Relaxed structures from a DFT study of an adlayer of NH3 on Rh(211)

They can include metastable forms and reference structures, such as a clean host or a free molecule. Learned potentials proposed many of the starting structures, and made any amorphous part.

A slab (H18N6Rh72), relaxed in rev-vdW-DF2 with the first 36 atoms held:
96
Lattice="10.4379 0 0 -2.0876 10.227 0 0 0 25" pbc="T T F"
Rh 9.394 0.852 6
Rh 7.307 2.557 6
Rh 5.219 4.261 6
Rh 3.131 5.966 6
Rh 1.044 7.67 6
Rh -1.044 9.375 6
Rh 3.479 0 6.778
Rh 1.392 1.704 6.778
Rh -0.696 3.409 6.778
Rh 7.654 5.114 6.778
Rh 5.567 6.818 6.778
Rh 3.479 8.523 6.778
Rh 5.915 0.852 7.556
Rh 3.827 2.557 7.556
Rh 1.74 4.261 7.556
Rh -0.348 5.966 7.556
Rh 8.002 7.67 7.556
Rh 5.915 9.375 7.556
Rh 0 0 8.334
Rh 8.35 1.704 8.334
Rh 6.263 3.409 8.334
Rh 4.175 5.114 8.334
Rh 2.088 6.818 8.334
Rh 0 8.523 8.334
Rh 2.436 0.852 9.112
Rh 0.348 2.557 9.112
Rh 8.698 4.261 9.112
Rh 6.611 5.966 9.112
Rh 4.523 7.67 9.112
Rh 2.436 9.375 9.112
Rh 6.959 0 9.89
Rh 4.871 1.704 9.89
Rh 2.783 3.409 9.89
Rh 0.696 5.114 9.89
Rh -1.392 6.818 9.89
Rh 6.959 8.523 9.89
Rh 9.379 0.834 10.637
Rh 7.29 2.546 10.649
Rh 5.211 4.243 10.649
Rh 3.116 5.947 10.637
Rh 1.028 7.659 10.649
Rh -1.051 9.357 10.649
Rh 1.373 1.685 11.405
Rh 9.727 3.386 11.405
Rh 7.644 5.101 11.412
Rh 5.548 6.799 11.405
Rh 3.464 8.5 11.405
Rh 1.381 10.214 11.412
Rh 5.915 0.858 12.207
Rh 3.833 2.558 12.207
Rh 1.741 4.263 12.195
Rh -0.348 5.971 12.207
Rh 8.008 7.672 12.207
Rh 5.916 9.376 12.195
Rh 0.005 0.006 12.983
Rh 8.355 1.71 12.983
Rh 6.268 3.415 13.048
Rh 4.18 5.119 12.983
Rh 2.092 6.824 12.983
Rh 0.005 8.528 13.048
Rh 2.399 0.852 13.702
Rh 0.359 2.57 13.722
Rh 8.705 4.226 13.702
Rh 6.575 5.965 13.702
Rh 4.534 7.684 13.722
Rh 2.442 9.339 13.702
Rh 4.812 1.632 14.449
Rh 8.987 6.746 14.449
Rh 2.775 3.418 14.477
Rh 0.706 5.107 14.477
Rh 6.95 8.531 14.477
Rh 4.881 10.22 14.477
H -0.037 0.235 15.719
H 8.588 1.716 15.719
H 4.139 5.349 15.718
H 2.327 6.828 15.72
N 7.693 1.325 16.061
H 7.032 2.114 16.062
H 4.839 3.903 16.064
N 3.934 4.394 16.061
N 1.43 6.439 16.061
H 0.77 7.228 16.06
H -1.424 9.017 16.064
N 8.109 9.507 16.061
N 4.344 1.057 16.532
N 8.518 6.171 16.532
H 4.623 0.069 16.575
H 3.318 1.111 16.566
H 8.78 5.178 16.567
H 7.494 6.242 16.573
H 7.8 0.948 17.008
H 3.542 4.425 17.008
H 1.536 6.062 17.008
H 7.717 9.538 17.008
H 4.737 1.556 17.337
H 8.925 6.659 17.337

A slab (H18N6Rh72), relaxed in rev-vdW-DF2 with the first 36 atoms held:
96
Lattice="10.4379 0 0 -2.0876 10.227 0 0 0 25" pbc="T T F"
Rh 9.394 0.852 6
Rh 7.307 2.557 6
Rh 5.219 4.261 6
Rh 3.131 5.966 6
Rh 1.044 7.67 6
Rh -1.044 9.375 6
Rh 3.479 0 6.778
Rh 1.392 1.704 6.778
Rh -0.696 3.409 6.778
Rh 7.654 5.114 6.778
Rh 5.567 6.818 6.778
Rh 3.479 8.523 6.778
Rh 5.915 0.852 7.556
Rh 3.827 2.557 7.556
Rh 1.74 4.261 7.556
Rh -0.348 5.966 7.556
Rh 8.002 7.67 7.556
Rh 5.915 9.375 7.556
Rh 0 0 8.334
Rh 8.35 1.704 8.334
Rh 6.263 3.409 8.334
Rh 4.175 5.114 8.334
Rh 2.088 6.818 8.334
Rh 0 8.523 8.334
Rh 2.436 0.852 9.112
Rh 0.348 2.557 9.112
Rh 8.698 4.261 9.112
Rh 6.611 5.966 9.112
Rh 4.523 7.67 9.112
Rh 2.436 9.375 9.112
Rh 6.959 0 9.89
Rh 4.871 1.704 9.89
Rh 2.783 3.409 9.89
Rh 0.696 5.114 9.89
Rh -1.392 6.818 9.89
Rh 6.959 8.523 9.89
Rh 9.389 0.846 10.649
Rh 7.297 2.537 10.644
Rh 5.204 4.252 10.639
Rh 3.126 5.96 10.649
Rh 1.034 7.651 10.644
Rh -1.059 9.366 10.639
Rh 1.372 1.688 11.42
Rh 9.728 3.389 11.424
Rh 7.637 5.089 11.398
Rh 5.547 6.802 11.42
Rh 3.465 8.503 11.424
Rh 1.374 10.203 11.398
Rh 5.914 0.847 12.213
Rh 3.834 2.561 12.177
Rh 1.714 4.253 12.204
Rh -0.348 5.96 12.213
Rh 8.009 7.674 12.177
Rh 5.889 9.367 12.204
Rh 8.339 1.71 13.003
Rh 6.27 3.413 12.989
Rh 4.175 5.099 13.005
Rh 2.076 6.823 13.002
Rh 0.007 8.527 12.989
Rh 8.35 10.213 13.005
Rh 2.454 0.843 13.704
Rh 8.678 4.279 13.715
Rh 6.63 5.956 13.704
Rh 2.415 9.393 13.715
Rh 0.323 2.52 13.782
Rh 4.498 7.633 13.782
Rh 2.758 3.371 14.403
Rh 6.933 8.485 14.403
Rh 4.858 1.72 14.481
Rh 0.707 5.104 14.457
Rh 9.033 6.833 14.481
Rh 4.882 10.218 14.457
H 9.746 0.912 15.583
H 3.483 6.025 15.582
N -0.226 1.821 15.758
H 6.54 3.289 15.823
N 3.95 6.934 15.758
H 0.275 8.404 15.823
N 5.593 2.984 16.101
H 4.984 3.811 16.052
N -0.671 8.097 16.101
H -1.282 8.923 16.054
H 9.544 2.477 16.178
H 3.282 7.589 16.178
H 0.602 1.69 16.349
H 4.778 6.802 16.348
N 0.667 5.061 16.639
N 4.839 10.174 16.639
H -0.313 4.992 16.938
H 3.858 10.107 16.935
H 1.195 4.242 16.961
H 5.364 9.354 16.962
H 7.346 0.778 17.067
H 5.587 2.622 17.059
H 1.086 5.893 17.066
H -0.675 7.733 17.06

A slab (H18N6Rh72), relaxed in rev-vdW-DF2 with the first 36 atoms held:
96
Lattice="10.4379 0 0 -2.0876 10.227 0 0 0 25" pbc="T T F"
Rh 9.394 0.852 6
Rh 7.307 2.557 6
Rh 5.219 4.261 6
Rh 3.131 5.966 6
Rh 1.044 7.67 6
Rh -1.044 9.375 6
Rh 3.479 0 6.778
Rh 1.392 1.704 6.778
Rh -0.696 3.409 6.778
Rh 7.654 5.114 6.778
Rh 5.567 6.818 6.778
Rh 3.479 8.523 6.778
Rh 5.915 0.852 7.556
Rh 3.827 2.557 7.556
Rh 1.74 4.261 7.556
Rh -0.348 5.966 7.556
Rh 8.002 7.67 7.556
Rh 5.915 9.375 7.556
Rh 0 0 8.334
Rh 8.35 1.704 8.334
Rh 6.263 3.409 8.334
Rh 4.175 5.114 8.334
Rh 2.088 6.818 8.334
Rh 0 8.523 8.334
Rh 2.436 0.852 9.112
Rh 0.348 2.557 9.112
Rh 8.698 4.261 9.112
Rh 6.611 5.966 9.112
Rh 4.523 7.67 9.112
Rh 2.436 9.375 9.112
Rh 6.959 0 9.89
Rh 4.871 1.704 9.89
Rh 2.783 3.409 9.89
Rh 0.696 5.114 9.89
Rh -1.392 6.818 9.89
Rh 6.959 8.523 9.89
Rh 9.379 0.834 10.637
Rh 7.29 2.546 10.649
Rh 5.212 4.243 10.649
Rh 3.116 5.947 10.637
Rh 1.028 7.659 10.649
Rh -1.051 9.357 10.649
Rh 1.373 1.685 11.405
Rh 9.727 3.386 11.405
Rh 7.644 5.101 11.412
Rh 5.548 6.799 11.405
Rh 3.465 8.5 11.405
Rh 1.382 10.214 11.412
Rh 5.915 0.858 12.207
Rh 3.833 2.558 12.207
Rh 1.741 4.263 12.195
Rh -0.348 5.972 12.207
Rh 8.008 7.672 12.207
Rh 5.916 9.377 12.195
Rh 0.005 0.006 12.983
Rh 8.355 1.71 12.983
Rh 6.268 3.415 13.048
Rh 4.18 5.12 12.982
Rh 2.092 6.824 12.983
Rh 0.005 8.529 13.048
Rh 2.4 0.852 13.702
Rh 0.36 2.571 13.722
Rh 8.705 4.226 13.702
Rh 6.575 5.965 13.702
Rh 4.535 7.684 13.722
Rh 2.442 9.339 13.702
Rh 4.813 1.632 14.449
Rh 8.988 6.745 14.449
Rh 2.776 3.419 14.477
Rh 0.706 5.107 14.477
Rh 6.95 8.532 14.477
Rh 4.881 10.22 14.477
H -0.02 0.228 15.715
H 8.602 1.702 15.721
H 4.142 5.352 15.716
H 2.325 6.831 15.716
N 7.701 1.321 16.059
H 7.048 2.116 16.057
H 4.846 3.906 16.053
N 3.941 4.396 16.058
N 1.433 6.435 16.062
H 0.769 7.221 16.073
H -1.42 9.005 16.064
N 8.117 9.503 16.06
N 4.34 1.073 16.534
N 8.511 6.173 16.532
H 4.543 0.066 16.555
H 3.322 1.204 16.597
H 8.746 5.173 16.559
H 7.489 6.272 16.579
H 7.801 0.943 17.007
H 3.555 4.424 17.008
H 1.55 6.053 17.007
H 7.726 9.54 17.007
H 4.793 1.526 17.335
H 8.936 6.643 17.338

A slab (H24N8Rh72), relaxed in rev-vdW-DF2 with the first 36 atoms held:
104
Lattice="10.4379 0 0 -2.0876 10.227 0 0 0 25" pbc="T T F"
Rh 9.394 0.852 6
Rh 7.307 2.557 6
Rh 5.219 4.261 6
Rh 3.131 5.966 6
Rh 1.044 7.67 6
Rh -1.044 9.375 6
Rh 3.479 0 6.778
Rh 1.392 1.704 6.778
Rh -0.696 3.409 6.778
Rh 7.654 5.114 6.778
Rh 5.567 6.818 6.778
Rh 3.479 8.523 6.778
Rh 5.915 0.852 7.556
Rh 3.827 2.557 7.556
Rh 1.74 4.261 7.556
Rh -0.348 5.966 7.556
Rh 8.002 7.67 7.556
Rh 5.915 9.375 7.556
Rh 0 0 8.334
Rh 8.35 1.704 8.334
Rh 6.263 3.409 8.334
Rh 4.175 5.114 8.334
Rh 2.088 6.818 8.334
Rh 0 8.523 8.334
Rh 2.436 0.852 9.112
Rh 0.348 2.557 9.112
Rh 8.698 4.261 9.112
Rh 6.611 5.966 9.112
Rh 4.523 7.67 9.112
Rh 2.436 9.375 9.112
Rh 6.959 0 9.89
Rh 4.871 1.704 9.89
Rh 2.783 3.409 9.89
Rh 0.696 5.114 9.89
Rh -1.392 6.818 9.89
Rh 6.959 8.523 9.89
Rh 9.383 0.842 10.64
Rh 7.295 2.548 10.64
Rh 5.212 4.247 10.632
Rh 3.115 5.953 10.634
Rh 1.036 7.668 10.644
Rh -1.047 9.365 10.645
Rh 1.381 1.686 11.416
Rh 9.72 3.393 11.426
Rh 7.644 5.09 11.406
Rh 5.547 6.8 11.393
Rh 3.461 8.508 11.413
Rh 1.377 10.212 11.45
Rh 5.902 0.825 12.235
Rh 3.822 2.534 12.228
Rh 1.734 4.267 12.206
Rh -0.351 5.95 12.202
Rh 8 7.675 12.183
Rh 5.922 9.375 12.202
Rh 10.423 0.006 12.995
Rh 8.346 1.703 12.972
Rh 6.254 3.419 12.992
Rh 4.179 5.117 12.961
Rh 2.103 6.811 12.993
Rh -0.012 8.511 12.982
Rh 0.349 2.565 13.706
Rh 6.592 5.953 13.686
Rh 4.527 7.656 13.696
Rh 2.402 0.844 13.794
Rh 8.678 4.243 13.78
Rh 2.439 9.344 13.79
Rh 9.03 6.808 14.408
Rh 6.991 0.02 14.486
Rh 4.899 1.728 14.463
Rh 2.785 3.432 14.481
Rh 0.689 5.134 14.455
Rh 6.95 8.448 14.459
H 8.883 1.391 15.563
H 7.173 3.13 15.585
H 1.125 7.909 15.595
H -0.97 9.595 15.595
N 1.624 0.261 15.757
N 7.938 3.798 15.79
H 4.793 4.519 15.82
H 3.566 5.602 15.76
N 1.978 8.479 15.752
H 2.777 7.853 15.917
H 0.943 0.996 15.983
N 3.788 4.628 16.027
N 8.289 0.755 16.135
H 7.545 4.678 16.143
H 6.215 6.887 16.341
H 8.624 3.413 16.449
H 6.82 10.222 16.44
H 2.276 0.154 16.542
N 0.576 5.142 16.645
N 6.535 7.842 16.559
H 1.86 9.097 16.563
N 4.891 1.659 16.668
H 5.291 0.75 16.93
H -0.335 5.552 16.888
H 7.926 1.253 16.957
H 3.922 1.726 17.002
H 0.63 4.172 16.978
H 3.611 4.482 17.029
H 5.756 8.34 17.008
H 5.436 2.388 17.145
H 1.3 5.692 17.118
H 7.341 7.778 17.189

A slab (H24N8Rh72), relaxed in rev-vdW-DF2 with the first 36 atoms held:
104
Lattice="10.4379 0 0 -2.0876 10.227 0 0 0 25" pbc="T T F"
Rh 9.394 0.852 6
Rh 7.307 2.557 6
Rh 5.219 4.261 6
Rh 3.131 5.966 6
Rh 1.044 7.67 6
Rh -1.044 9.375 6
Rh 3.479 0 6.778
Rh 1.392 1.704 6.778
Rh -0.696 3.409 6.778
Rh 7.654 5.114 6.778
Rh 5.567 6.818 6.778
Rh 3.479 8.523 6.778
Rh 5.915 0.852 7.556
Rh 3.827 2.557 7.556
Rh 1.74 4.261 7.556
Rh -0.348 5.966 7.556
Rh 8.002 7.67 7.556
Rh 5.915 9.375 7.556
Rh 0 0 8.334
Rh 8.35 1.704 8.334
Rh 6.263 3.409 8.334
Rh 4.175 5.114 8.334
Rh 2.088 6.818 8.334
Rh 0 8.523 8.334
Rh 2.436 0.852 9.112
Rh 0.348 2.557 9.112
Rh 8.698 4.261 9.112
Rh 6.611 5.966 9.112
Rh 4.523 7.67 9.112
Rh 2.436 9.375 9.112
Rh 6.959 0 9.89
Rh 4.871 1.704 9.89
Rh 2.783 3.409 9.89
Rh 0.696 5.114 9.89
Rh -1.392 6.818 9.89
Rh 6.959 8.523 9.89
Rh 9.382 0.841 10.635
Rh 3.123 5.952 10.635
Rh 1.031 7.664 10.639
Rh -1.047 9.361 10.639
Rh 7.292 2.543 10.65
Rh 5.209 4.245 10.65
Rh 1.381 1.688 11.401
Rh 9.722 3.396 11.41
Rh 7.639 5.095 11.444
Rh 5.558 6.796 11.41
Rh 3.465 8.508 11.401
Rh 1.379 10.211 11.406
Rh 5.91 0.851 12.232
Rh 3.827 2.552 12.232
Rh 1.746 4.266 12.199
Rh -0.368 5.951 12.215
Rh 7.992 7.648 12.215
Rh 5.918 9.382 12.199
Rh 0.011 0.005 12.959
Rh 8.365 1.694 12.998
Rh 6.258 3.404 12.977
Rh 4.162 5.125 12.999
Rh 2.09 6.829 12.96
Rh 0.009 8.533 13.042
Rh 2.417 0.832 13.714
Rh 0.351 2.554 13.691
Rh 4.52 7.672 13.691
Rh 2.42 9.352 13.714
Rh 8.7 4.228 13.785
Rh 6.578 5.961 13.784
Rh -1.385 6.825 14.446
Rh 4.867 1.7 14.465
Rh 2.759 3.368 14.464
Rh 0.713 5.147 14.467
Rh 6.989 8.547 14.467
Rh 4.836 10.196 14.464
H 7.465 2.716 15.566
H 5.354 4.444 15.569
H 9.744 0.51 15.765
N 8.26 3.357 15.751
N 5.814 5.356 15.751
H 2.727 6.234 15.77
H 1.506 7.329 15.784
H -1.467 9.756 15.785
H 9.088 2.792 15.972
H 5.088 6.05 15.966
N 1.733 6.35 16.025
N 7.965 9.787 16.024
H 1.147 3.557 16.474
H 8.057 3.983 16.539
H 6.467 5.293 16.541
H 5.346 8.654 16.472
N 4.803 1.619 16.643
N 2.065 3.091 16.577
N -1.32 6.905 16.637
N 4.706 9.459 16.577
H 1.89 2.085 16.704
H 3.756 9.086 16.706
H 4.171 0.847 16.892
H 5.726 1.433 17.042
H 4.44 2.487 17.045
H -0.966 6.013 17
H 1.618 6.196 17.035
H 8.174 7.079 17
H -0.705 7.655 16.976
H 7.835 9.646 17.034
H 2.535 3.469 17.41
H 4.984 9.995 17.41

A slab (H24N8Rh72), relaxed in rev-vdW-DF2 with the first 36 atoms held:
104
Lattice="10.4379 0 0 -2.0876 10.227 0 0 0 25" pbc="T T F"
Rh 9.394 0.852 6
Rh 7.307 2.557 6
Rh 5.219 4.261 6
Rh 3.131 5.966 6
Rh 1.044 7.67 6
Rh -1.044 9.375 6
Rh 3.479 0 6.778
Rh 1.392 1.704 6.778
Rh -0.696 3.409 6.778
Rh 7.654 5.114 6.778
Rh 5.567 6.818 6.778
Rh 3.479 8.523 6.778
Rh 5.915 0.852 7.556
Rh 3.827 2.557 7.556
Rh 1.74 4.261 7.556
Rh -0.348 5.966 7.556
Rh 8.002 7.67 7.556
Rh 5.915 9.375 7.556
Rh 0 0 8.334
Rh 8.35 1.704 8.334
Rh 6.263 3.409 8.334
Rh 4.175 5.114 8.334
Rh 2.088 6.818 8.334
Rh 0 8.523 8.334
Rh 2.436 0.852 9.112
Rh 0.348 2.557 9.112
Rh 8.698 4.261 9.112
Rh 6.611 5.966 9.112
Rh 4.523 7.67 9.112
Rh 2.436 9.375 9.112
Rh 6.959 0 9.89
Rh 4.871 1.704 9.89
Rh 2.783 3.409 9.89
Rh 0.696 5.114 9.89
Rh -1.392 6.818 9.89
Rh 6.959 8.523 9.89
Rh 9.382 0.841 10.635
Rh 3.123 5.952 10.635
Rh 1.031 7.664 10.639
Rh -1.047 9.361 10.639
Rh 7.292 2.544 10.65
Rh 5.209 4.245 10.65
Rh 1.381 1.687 11.401
Rh 9.723 3.396 11.409
Rh 7.639 5.095 11.444
Rh 5.558 6.796 11.409
Rh 3.465 8.509 11.401
Rh 1.378 10.211 11.406
Rh 5.91 0.851 12.232
Rh 3.827 2.552 12.232
Rh 1.746 4.266 12.199
Rh -0.367 5.951 12.216
Rh 7.992 7.648 12.216
Rh 5.918 9.382 12.199
Rh 0.011 0.005 12.96
Rh 8.365 1.694 12.999
Rh 6.259 3.404 12.977
Rh 4.162 5.125 12.999
Rh 2.09 6.829 12.96
Rh 0.009 8.534 13.042
Rh 2.417 0.832 13.714
Rh 0.351 2.554 13.691
Rh 4.52 7.672 13.69
Rh 2.42 9.352 13.714
Rh 8.701 4.229 13.784
Rh 6.579 5.961 13.784
Rh -1.385 6.827 14.446
Rh 4.869 1.702 14.465
Rh 2.76 3.368 14.464
Rh 0.714 5.147 14.467
Rh 6.988 8.546 14.467
Rh 4.836 10.196 14.464
H 7.482 2.71 15.565
H 5.345 4.455 15.565
H 9.71 0.51 15.777
N 8.268 3.361 15.752
N 5.815 5.361 15.751
H 2.731 6.219 15.77
H 1.518 7.323 15.786
H -1.484 9.778 15.785
H 9.103 2.807 15.977
H 5.096 6.061 15.971
N 1.739 6.342 16.026
N 7.949 9.791 16.028
H 1.152 3.534 16.483
H 8.055 3.987 16.537
H 6.469 5.289 16.538
H 5.316 8.646 16.478
N 4.843 1.668 16.648
N 2.074 3.074 16.575
N -1.311 6.917 16.635
N 4.682 9.458 16.574
H 1.908 2.066 16.69
H 3.727 9.095 16.687
H 4.218 0.905 16.936
H 5.776 1.492 17.031
H 4.491 2.547 17.035
H -0.952 6.028 17.003
H 1.623 6.187 17.036
H 8.184 7.089 17.003
H -0.697 7.671 16.966
H 7.825 9.641 17.037
H 2.545 3.446 17.41
H 4.952 9.989 17.412

A slab (H24N8Rh72), relaxed in rev-vdW-DF2 with the first 36 atoms held:
104
Lattice="10.4379 0 0 -2.0876 10.227 0 0 0 25" pbc="T T F"
Rh 9.394 0.852 6
Rh 7.307 2.557 6
Rh 5.219 4.261 6
Rh 3.131 5.966 6
Rh 1.044 7.67 6
Rh -1.044 9.375 6
Rh 3.479 0 6.778
Rh 1.392 1.704 6.778
Rh -0.696 3.409 6.778
Rh 7.654 5.114 6.778
Rh 5.567 6.818 6.778
Rh 3.479 8.523 6.778
Rh 5.915 0.852 7.556
Rh 3.827 2.557 7.556
Rh 1.74 4.261 7.556
Rh -0.348 5.966 7.556
Rh 8.002 7.67 7.556
Rh 5.915 9.375 7.556
Rh 0 0 8.334
Rh 8.35 1.704 8.334
Rh 6.263 3.409 8.334
Rh 4.175 5.114 8.334
Rh 2.088 6.818 8.334
Rh 0 8.523 8.334
Rh 2.436 0.852 9.112
Rh 0.348 2.557 9.112
Rh 8.698 4.261 9.112
Rh 6.611 5.966 9.112
Rh 4.523 7.67 9.112
Rh 2.436 9.375 9.112
Rh 6.959 0 9.89
Rh 4.871 1.704 9.89
Rh 2.783 3.409 9.89
Rh 0.696 5.114 9.89
Rh -1.392 6.818 9.89
Rh 6.959 8.523 9.89
Rh 9.387 0.833 10.634
Rh 7.289 2.546 10.633
Rh 3.124 5.947 10.634
Rh 1.027 7.66 10.633
Rh 5.211 4.252 10.651
Rh -1.052 9.365 10.651
Rh 1.381 1.685 11.423
Rh 9.728 3.391 11.393
Rh 7.638 5.099 11.423
Rh 5.556 6.799 11.423
Rh 3.465 8.505 11.393
Rh 1.375 10.213 11.423
Rh 5.911 0.862 12.201
Rh 3.809 2.534 12.245
Rh 1.75 4.259 12.201
Rh -0.352 5.975 12.201
Rh 7.984 7.647 12.245
Rh 5.925 9.373 12.201
Rh 10.425 0.006 12.996
Rh 8.363 1.721 12.956
Rh 6.271 3.398 12.995
Rh 4.163 5.12 12.996
Rh 2.1 6.834 12.956
Rh 0.009 8.512 12.995
Rh 0.329 2.576 13.707
Rh 8.721 4.246 13.708
Rh 4.504 7.69 13.707
Rh 2.459 9.36 13.708
Rh 2.401 0.81 13.787
Rh 6.576 5.923 13.787
Rh 6.975 0.021 14.468
Rh 4.857 1.691 14.461
Rh 2.772 3.392 14.461
Rh 0.713 5.135 14.469
Rh 9.032 6.804 14.461
Rh 6.947 8.505 14.461
H 5.314 4.351 15.455
H -0.949 9.466 15.455
N 1.765 0.022 15.732
H 9.02 1.22 15.714
H 7.764 2.26 15.71
N 5.94 5.136 15.731
H 2.757 6.333 15.713
H 1.502 7.373 15.71
N 8.024 1.296 15.98
N 1.761 6.409 15.981
H 1.221 0.705 16.273
H 6.724 4.758 16.277
H 5.396 5.818 16.273
H 0.462 9.871 16.277
N 4.949 1.35 16.644
N 2.413 3.409 16.642
N -1.313 6.464 16.644
N 6.586 8.521 16.642
H 5.508 0.482 16.67
H 1.464 3.814 16.666
H -0.754 5.596 16.67
H 5.635 8.923 16.665
H 7.933 1.191 17
H 1.672 6.305 17
H 4.052 1.158 17.102
H 2.367 2.486 17.089
H 8.228 6.272 17.103
H 6.543 7.598 17.088
H 5.43 2.075 17.189
H 3.046 3.996 17.198
H -0.831 7.189 17.188
H 7.216 9.11 17.198

A slab (H27N9Rh72), relaxed in rev-vdW-DF2 with the first 36 atoms held:
108
Lattice="10.4379 0 0 -2.0876 10.227 0 0 0 25" pbc="T T F"
Rh 9.394 0.852 6
Rh 7.307 2.557 6
Rh 5.219 4.261 6
Rh 3.131 5.966 6
Rh 1.044 7.67 6
Rh -1.044 9.375 6
Rh 3.479 0 6.778
Rh 1.392 1.704 6.778
Rh -0.696 3.409 6.778
Rh 7.654 5.114 6.778
Rh 5.567 6.818 6.778
Rh 3.479 8.523 6.778
Rh 5.915 0.852 7.556
Rh 3.827 2.557 7.556
Rh 1.74 4.261 7.556
Rh -0.348 5.966 7.556
Rh 8.002 7.67 7.556
Rh 5.915 9.375 7.556
Rh 0 0 8.334
Rh 8.35 1.704 8.334
Rh 6.263 3.409 8.334
Rh 4.175 5.114 8.334
Rh 2.088 6.818 8.334
Rh 0 8.523 8.334
Rh 2.436 0.852 9.112
Rh 0.348 2.557 9.112
Rh 8.698 4.261 9.112
Rh 6.611 5.966 9.112
Rh 4.523 7.67 9.112
Rh 2.436 9.375 9.112
Rh 6.959 0 9.89
Rh 4.871 1.704 9.89
Rh 2.783 3.409 9.89
Rh 0.696 5.114 9.89
Rh -1.392 6.818 9.89
Rh 6.959 8.523 9.89
Rh 9.385 0.846 10.636
Rh 7.296 2.547 10.645
Rh 5.213 4.247 10.633
Rh 3.116 5.953 10.632
Rh 1.034 7.663 10.648
Rh -1.048 9.364 10.646
Rh 1.382 1.686 11.412
Rh 9.72 3.397 11.427
Rh 7.645 5.089 11.412
Rh 5.551 6.797 11.388
Rh 3.461 8.506 11.413
Rh 1.38 10.207 11.452
Rh 5.905 0.825 12.234
Rh 3.826 2.532 12.222
Rh 1.735 4.267 12.204
Rh -0.361 5.95 12.241
Rh 8.022 7.656 12.184
Rh 5.918 9.385 12.173
Rh 10.423 0.004 12.997
Rh 8.346 1.705 12.99
Rh 6.25 3.419 12.996
Rh 4.179 5.122 12.962
Rh 2.1 6.809 12.99
Rh 0.001 8.514 12.987
Rh 0.347 2.56 13.703
Rh 6.585 5.967 13.688
Rh 4.537 7.654 13.696
Rh 2.407 0.845 13.784
Rh 8.668 4.248 13.785
Rh 2.443 9.338 13.793
Rh 6.923 8.457 14.386
Rh 7.005 0.007 14.477
Rh 4.894 1.717 14.46
Rh 2.796 3.426 14.465
Rh 0.689 5.117 14.462
Rh -1.395 6.86 14.472
H 7.174 3.092 15.539
H 1.509 7.606 15.535
H -1.232 9.856 15.47
N 1.607 0.294 15.746
H 8.915 1.094 15.806
N 7.952 3.734 15.782
H 4.813 4.435 15.76
H 3.61 5.552 15.843
N 2.13 8.402 15.779
N 3.826 4.561 16.036
H 3.062 8.036 16.018
H 1.174 1.137 16.143
N 8.159 0.562 16.274
H 7.584 4.554 16.279
H 8.652 3.246 16.352
H 0.145 10.088 16.435
H 6.177 6.686 16.52
H 1.09 3.775 16.645
N 0.697 4.729 16.649
N -1.33 7.206 16.641
H 1.754 8.923 16.583
N 4.842 1.543 16.654
H 6.497 9.938 16.663
H -1.592 8.188 16.781
H 5.226 0.615 16.87
H 7.757 1.123 17.036
H 3.865 1.593 16.968
H 3.699 4.352 17.034
H -0.232 4.699 17.083
H 8.385 6.651 17.132
H -0.413 7.058 17.076
H 5.38 2.236 17.188
H 1.3 5.322 17.232
N 6.381 6.376 17.492
H 5.63 5.73 17.754
H 6.255 7.205 18.084

A slab (H27N9Rh72), relaxed in rev-vdW-DF2 with the first 36 atoms held:
108
Lattice="10.4379 0 0 -2.0876 10.227 0 0 0 25" pbc="T T F"
Rh 9.394 0.852 6
Rh 7.307 2.557 6
Rh 5.219 4.261 6
Rh 3.131 5.966 6
Rh 1.044 7.67 6
Rh -1.044 9.375 6
Rh 3.479 0 6.778
Rh 1.392 1.704 6.778
Rh -0.696 3.409 6.778
Rh 7.654 5.114 6.778
Rh 5.567 6.818 6.778
Rh 3.479 8.523 6.778
Rh 5.915 0.852 7.556
Rh 3.827 2.557 7.556
Rh 1.74 4.261 7.556
Rh -0.348 5.966 7.556
Rh 8.002 7.67 7.556
Rh 5.915 9.375 7.556
Rh 0 0 8.334
Rh 8.35 1.704 8.334
Rh 6.263 3.409 8.334
Rh 4.175 5.114 8.334
Rh 2.088 6.818 8.334
Rh 0 8.523 8.334
Rh 2.436 0.852 9.112
Rh 0.348 2.557 9.112
Rh 8.698 4.261 9.112
Rh 6.611 5.966 9.112
Rh 4.523 7.67 9.112
Rh 2.436 9.375 9.112
Rh 6.959 0 9.89
Rh 4.871 1.704 9.89
Rh 2.783 3.409 9.89
Rh 0.696 5.114 9.89
Rh -1.392 6.818 9.89
Rh 6.959 8.523 9.89
Rh 9.387 0.837 10.64
Rh 7.304 2.546 10.635
Rh 5.212 4.245 10.64
Rh 3.129 5.955 10.635
Rh 1.037 7.655 10.64
Rh -1.047 9.364 10.635
Rh 1.375 1.69 11.41
Rh 9.738 3.384 11.427
Rh 7.638 5.099 11.41
Rh 5.563 6.793 11.427
Rh 3.462 8.508 11.41
Rh 1.388 10.202 11.427
Rh 5.894 0.853 12.22
Rh 3.814 2.561 12.205
Rh 1.719 4.262 12.22
Rh -0.361 5.97 12.205
Rh 7.982 7.67 12.22
Rh 5.902 9.379 12.205
Rh 8.353 1.704 12.969
Rh 6.274 3.399 12.987
Rh 4.177 5.113 12.969
Rh 2.099 6.808 12.988
Rh 0.002 8.522 12.968
Rh -2.076 10.217 12.988
Rh 2.435 0.85 13.697
Rh 8.698 4.259 13.697
Rh 4.522 7.668 13.697
Rh 0.331 2.523 13.793
Rh 6.593 5.932 13.792
Rh 2.419 9.341 13.792
Rh 6.98 0.034 14.472
Rh 4.841 1.713 14.455
Rh 2.805 3.443 14.472
Rh 0.665 5.121 14.455
Rh -1.37 6.852 14.472
Rh 6.928 8.53 14.455
H 10.022 0.703 15.543
H 5.848 4.111 15.543
H 1.668 7.525 15.542
H 8.008 2.102 15.582
H 3.833 5.512 15.582
H -0.35 8.923 15.583
N 0.09 1.58 15.776
N 6.352 4.99 15.776
N 2.172 8.403 15.776
H 1.052 1.336 16.045
H 7.314 4.748 16.047
N 7.5 1.389 16.146
N 3.321 4.801 16.146
N -0.855 8.207 16.146
H 3.133 8.161 16.053
H 3.406 0.962 16.394
H -0.767 4.35 16.383
H 5.491 7.766 16.383
H 6.665 1.857 16.512
H -0.376 2.081 16.543
H 2.484 5.272 16.504
H 5.884 5.489 16.542
H -1.692 8.672 16.513
H 1.701 8.907 16.537
N 4.347 1.33 16.61
N 0.164 4.734 16.608
N 6.425 8.143 16.609
H 8.087 1.076 16.928
H 3.904 4.491 16.933
H -0.266 7.896 16.928
H 4.905 0.589 17.054
H 0.73 4.005 17.062
H 6.986 7.41 17.061
H 4.23 2.106 17.271
H 0.026 5.511 17.263
H 6.293 8.919 17.267
